Relaxed crystal structures

AgYSe2 (P212121), relaxed in r2SCAN:
{"group": "P2_12_12_1", "cell": {"a": 4.245, "b": 6.82, "c": 13.781}, "sites": [["Ag", "4a", 0.0046, 0.2054, 0.3744], ["Y", "4a", 0.2296, 0.7055, 0.3724], ["Se", "4a", 0.2301, 0.5905, 0.7262], ["Se", "4a", 0.2342, 0.991, 0.5258]]}

AgYSe2 (R-3m), relaxed in r2SCAN:
{"group": "R-3m", "cell": {"a": 4.15, "c": 19.433}, "sites": [["Ag", "3a", 0, 0, 0], ["Y", "3b", 0, 0, 0.5], ["Se", "6c", 0, 0, 0.2484]]}

AgCa2YSe4 (Cmmm), relaxed in r2SCAN:
{"group": "Cmmm", "cell": {"a": 8.249, "b": 11.764, "c": 4.162}, "sites": [["Ag", "2a", 0, 0, 0], ["Y", "2b", 0.5, 0, 0], ["Ca", "4f", 0.25, 0.25, 0.5], ["Se", "4h", 0.2563, 0, 0.5], ["Se", "4i", 0, 0.2557, 0]]}

Sr2YAgSe4 (Cmmm), relaxed in r2SCAN:
{"group": "Cmmm", "cell": {"a": 8.516, "b": 12.221, "c": 4.28}, "sites": [["Ag", "2a", 0, 0, 0], ["Y", "2b", 0.5, 0, 0], ["Sr", "4f", 0.25, 0.25, 0.5], ["Se", "4h", 0.2605, 0, 0.5], ["Se", "4i", 0, 0.2639, 0]]}

Pb2YAgSe4 (Cmmm), relaxed in r2SCAN:
{"group": "Cmmm", "cell": {"a": 8.475, "b": 12.023, "c": 4.251}, "sites": [["Ag", "2a", 0, 0, 0], ["Y", "2b", 0.5, 0, 0], ["Pb", "4f", 0.25, 0.25, 0.5], ["Se", "4h", 0.2608, 0, 0.5], ["Se", "4i", 0, 0.2581, 0]]}

YAgSn2Se4 (Cmmm), relaxed in r2SCAN:
{"group": "Cmmm", "cell": {"a": 8.317, "b": 11.808, "c": 4.197}, "sites": [["Ag", "2a", 0, 0, 0], ["Y", "2b", 0.5, 0, 0], ["Sn", "4f", 0.25, 0.25, 0.5], ["Se", "4h", 0.2572, 0, 0.5], ["Se", "4i", 0, 0.2547, 0]]}

Sr2YAgSe4 (C2/m), relaxed in r2SCAN:
{"group": "C2/m", "cell": {"a": 13.884, "b": 4.257, "c": 7.528, "beta": 100.32}, "sites": [["Ag", "2a", 0, 0, 0], ["Y", "2d", 0, 0.5, 0.5], ["Sr", "4i", 0.2569, 0, 0.7646], ["Se", "4i", 0.118, 0, 0.3915], ["Se", "4i", 0.6137, 0, 0.8602]]}

Eu2YAgSe4 (Cmmm), relaxed in r2SCAN:
{"group": "Cmmm", "cell": {"a": 8.409, "b": 12.016, "c": 4.226}, "sites": [["Ag", "2a", 0, 0, 0], ["Y", "2b", 0.5, 0, 0], ["Eu", "4f", 0.25, 0.25, 0.5], ["Se", "4h", 0.2584, 0, 0.5], ["Se", "4i", 0, 0.2593, 0]]}

Eu2YAgSe4 (I4/mmm), relaxed in r2SCAN:
{"group": "I4/mmm", "cell": {"a": 5.911, "c": 12.201}, "sites": [["Ag", "2a", 0, 0, 0], ["Y", "2b", 0, 0, 0.5], ["Eu", "4d", 0, 0.5, 0.25], ["Se", "4c", 0, 0.5, 0], ["Se", "4e", 0, 0, 0.2673]]}

Pb2YAgSe4 (C2/m), relaxed in r2SCAN:
{"group": "C2/m", "cell": {"a": 14.176, "b": 4.195, "c": 7.369, "beta": 99.01}, "sites": [["Ag", "2a", 0, 0, 0], ["Y", "2d", 0, 0.5, 0.5], ["Pb", "4i", 0.2384, 0, 0.7552], ["Se", "4i", 0.1181, 0, 0.389], ["Se", "4i", 0.6096, 0, 0.8658]]}
